Relaxed surfaces of Bi4Al2S9 (P-3c1)

Miller indices refer to the conventional cell with roughly a = 6.7 Å, c = 18.0 Å. A slab's termination, or an adsorbate's site, needn't be the most stable one. Unless it was free, the lattice is the bulk crystal's, which may come from another functional.

A (0001) slab (4 Al, 8 Bi and 18 S atoms), relaxed in r2SCAN+rVV10:
30
Lattice="6.715 0 0 -3.3575 5.8154 0 0 0 31.6066" pbc="T T F"
Bi 0 3.877 7.491
S 1.979 0.032 8.382
S 5.698 1.698 8.382
S 2.396 4.086 8.382
Al 0 0 9.796
Bi 3.358 1.938 9.933
S 4.888 0.152 11.375
S 1.045 1.506 11.375
S 4.139 4.157 11.375
Bi 0 3.877 12.411
Al 0 0 13.033
S -0.84 1.923 14.229
S 2.112 4.126 14.229
S -1.272 5.581 14.229
Bi 3.358 1.938 15.321
Bi 0 3.877 16.286
S 4.63 0.234 17.378
S 1.246 1.689 17.378
S 4.197 3.892 17.378
Al 0 0 18.574
Bi 3.358 1.938 19.196
S -0.782 1.658 20.232
S 2.312 4.309 20.232
S -1.53 5.663 20.232
Bi 0 3.877 21.674
Al 0 0 21.81
S 0.962 1.73 23.224
S -2.34 4.117 23.224
S 1.379 5.783 23.224
Bi 3.358 1.938 24.116

A (01-11) slab (8 Al, 16 Bi and 36 S atoms), relaxed in r2SCAN+rVV10 with the first 22 atoms held:
60
Lattice="6.715 0 0 -3.3575 19.0442 0 0 0 25.3386" pbc="T T F"
Al 3.358 16.318 10.775
Bi 0 9.348 10.974
S 0.905 2.112 11.19
S 1.56 14.727 11.285
S 4.263 8.298 11.38
Bi 3.358 1.062 11.596
Al 3.358 13.136 11.795
S -1.283 11.903 12.03
S 2.188 18.03 12.032
Bi 0 4.387 12.565
S 2.459 5.617 12.571
S -2.459 15.203 12.768
Bi 0 16.433 12.774
S 4.527 2.79 13.306
S 1.283 8.917 13.308
Al 3.358 7.684 13.543
Bi 0 0.713 13.743
S 2.452 12.522 13.959
S 5.155 6.093 14.054
S -0.905 18.708 14.148
Bi 0 11.472 14.364
Al 3.358 4.502 14.564
S 1.027 13.661 7.27
Bi 3.243 14.737 7.448
S 0.091 1.146 7.799
S 4.735 6.899 7.805
S 1.545 4.56 8.01
Bi -1.548 18.41 8.132
S -0.913 10.637 8.508
S 2.673 16.955 8.581
Al -0.195 5.892 8.734
S 3.438 1.517 8.922
Al 1.384 2.505 8.954
Bi 3.592 9.605 9.086
S 1.137 7.602 9.366
Bi 0.109 12.962 9.689
Bi 3.305 5.895 9.782
S -2.413 14.216 9.757
S 5.535 4.445 10.147
S 2.252 11.391 10.565
S -1.39 17.65 10.604
S 1.39 3.17 14.734
S 4.463 9.429 14.773
S 1.18 16.375 15.192
S 2.413 6.604 15.582
Bi -0.109 7.858 15.65
Bi 3.41 14.925 15.556
S -1.137 13.218 15.972
Bi 3.123 11.215 16.252
S 6.634 0.259 16.416
Al -1.384 18.315 16.385
Al 0.195 14.928 16.604
S 4.042 3.865 16.758
S 0.913 10.183 16.83
Bi 1.548 2.41 17.207
S -1.545 16.26 17.329
S 3.267 0.629 17.54
S 1.98 13.922 17.534
Bi 3.472 6.083 17.89
S -1.027 7.159 18.069

A (01-12) slab (12 Al, 24 Bi and 54 S atoms), relaxed in r2SCAN+rVV10 with the first 30 atoms held:
90
Lattice="6.715 0 0 0 21.5439 0 0 0 27.738" pbc="T T F"
S 4.263 5.512 12.125
S 5.81 16.284 12.125
S 5.432 1.861 12.423
S 4.64 12.633 12.423
S 5.816 9.255 12.558
S 4.256 20.027 12.558
Bi 0 4.602 12.786
Bi 3.358 15.374 12.786
Bi 3.358 8.064 12.869
Bi 0 18.836 12.869
Al 3.358 0.73 12.967
Al 0 11.502 12.967
S 2.188 2.707 13.742
S 1.169 13.479 13.742
S 1.798 10.095 13.869
S 1.56 20.867 13.869
S 1.169 6.711 13.995
S 2.188 17.483 13.995
Al 0 8.689 14.771
Al 3.358 19.461 14.771
Bi 0 1.354 14.869
Bi 3.358 12.126 14.869
Bi 3.358 4.817 14.952
Bi 0 15.589 14.952
S 4.256 0.164 15.18
S 5.816 10.936 15.18
S 4.64 7.558 15.315
S 5.432 18.33 15.315
S 5.81 3.907 15.613
S 4.263 14.679 15.613
S 0.832 2.264 7.341
S 2.526 13.036 7.341
S 1.23 9.339 7.533
S 2.127 20.111 7.533
S 2.582 6.032 7.578
S 0.776 16.804 7.578
Bi 0.18 4.921 7.931
Bi 3.177 15.693 7.931
Bi 3.027 1.216 8.072
Bi 0.331 11.988 8.072
Al 3.034 8.243 8.452
Al 0.324 19.015 8.452
S 4.435 10.125 8.77
S 5.638 20.897 8.77
S 5.144 6.871 8.932
S 4.929 17.643 8.932
S 4.493 3.456 9.021
S 5.58 14.228 9.021
Al 3.392 5.413 9.777
Al 6.68 16.185 9.777
Bi 6.523 1.684 9.913
Bi 6.606 8.894 9.892
Bi 3.549 12.456 9.913
Bi 3.467 19.666 9.892
S 1.182 4.328 10.271
S 2.176 15.1 10.271
S 2.251 7.499 10.454
S 1.107 18.27 10.454
S 2.371 0.707 10.627
S 0.986 11.479 10.627
S 0.986 8.712 17.111
S 2.371 19.484 17.111
S 1.107 1.92 17.284
S 2.251 12.692 17.284
S 2.176 5.091 17.467
S 1.182 15.863 17.467
Bi 3.467 0.524 17.846
Bi 3.549 7.734 17.825
Bi 6.606 11.296 17.846
Bi 6.523 18.506 17.825
Al 6.68 4.006 17.961
Al 3.392 14.778 17.961
S 5.58 5.963 18.717
S 4.493 16.735 18.717
S 4.929 2.547 18.806
S 5.144 13.319 18.806
S 4.435 10.065 18.968
S 5.638 20.837 18.968
Al 0.324 1.176 19.286
Al 3.034 11.948 19.286
Bi 0.331 8.203 19.666
Bi 3.027 18.975 19.666
Bi 3.177 4.497 19.807
Bi 0.18 15.269 19.807
S 2.127 0.08 20.205
S 0.776 3.386 20.16
S 1.23 10.852 20.205
S 2.582 14.158 20.16
S 2.526 7.154 20.397
S 0.832 17.926 20.397

A (01-14) slab (12 Al, 24 Bi and 54 S atoms), relaxed in r2SCAN+rVV10 with the first 30 atoms held:
90
Lattice="6.715 0 0 0 29.4951 0 0 0 24.3491" pbc="T T F"
S 4.64 0.874 10.805
S 2.075 15.621 10.805
Al 3.358 8.401 10.857
S 4.527 10.524 10.932
Al 3.358 23.149 10.857
S 2.188 25.271 10.932
S 2.459 6.146 11.217
S 4.256 20.893 11.217
Bi 3.358 12.915 11.372
Bi 3.358 27.663 11.372
Bi 0 5.126 11.905
Bi 0 19.873 11.905
S 0.905 2.471 12.051
S 5.81 17.219 12.051
S 5.155 7.374 12.175
S 1.56 22.121 12.175
S 0.905 12.276 12.298
S 5.81 27.024 12.298
Bi 0 9.622 12.444
Bi 0 24.369 12.444
Bi 3.358 1.832 12.977
Bi 3.358 16.58 12.977
S 2.459 8.602 13.132
S 4.256 23.349 13.132
S 4.527 4.224 13.417
S 2.188 18.971 13.417
Al 3.358 6.346 13.492
S 4.64 13.874 13.544
Al 3.358 21.094 13.492
S 2.075 28.621 13.544
S 1.072 5.527 7.086
S 6.09 10.855 7.11
S 5.643 20.274 7.086
S 0.625 25.603 7.11
S 6.21 1.57 7.632
S 0.505 16.318 7.632
Bi 6.565 8.524 7.897
Bi 0.15 23.271 7.897
Al 0.328 3.659 7.998
Al 6.387 18.407 7.998
Bi 3.639 0.551 8.426
Bi 3.076 15.299 8.426
Bi 3.223 5.325 8.738
S 4.094 7.976 8.675
S 2.481 12.699 8.676
Bi 3.492 20.073 8.738
S 2.621 22.723 8.675
S 4.234 27.447 8.676
S 2.147 2.877 9.1
S 4.568 17.625 9.1
Bi 0.042 11.994 9.365
Bi 6.673 26.742 9.365
S 5.611 4.004 9.709
S 1.104 18.752 9.709
S 5.38 14.393 9.801
S 1.335 29.14 9.801
Al 0.085 1.636 9.989
S 1.267 9.348 9.966
Al 6.63 16.384 9.989
S 5.449 24.095 9.966
S 1.267 5.4 14.383
Al 0.085 13.111 14.36
S 5.449 20.147 14.383
Al 6.63 27.859 14.36
S 5.38 0.355 14.548
S 1.335 15.103 14.548
S 5.611 10.743 14.64
S 1.104 25.491 14.64
Bi 0.042 2.754 14.984
Bi 6.673 17.501 14.984
S 2.147 11.871 15.249
S 4.568 26.618 15.249
Bi 3.223 9.422 15.612
Bi 3.492 24.17 15.612
S 2.481 2.048 15.673
S 4.094 6.772 15.674
S 4.234 16.796 15.673
S 2.621 21.519 15.674
Bi 3.639 14.196 15.923
Bi 3.076 28.944 15.923
Al 0.328 11.089 16.351
Al 6.387 25.836 16.351
Bi 6.565 6.224 16.452
Bi 0.15 20.971 16.452
S 6.21 13.177 16.717
S 0.505 27.925 16.717
S 6.09 3.893 17.239
S 0.625 18.64 17.239
S 1.072 9.221 17.263
S 5.643 23.968 17.263
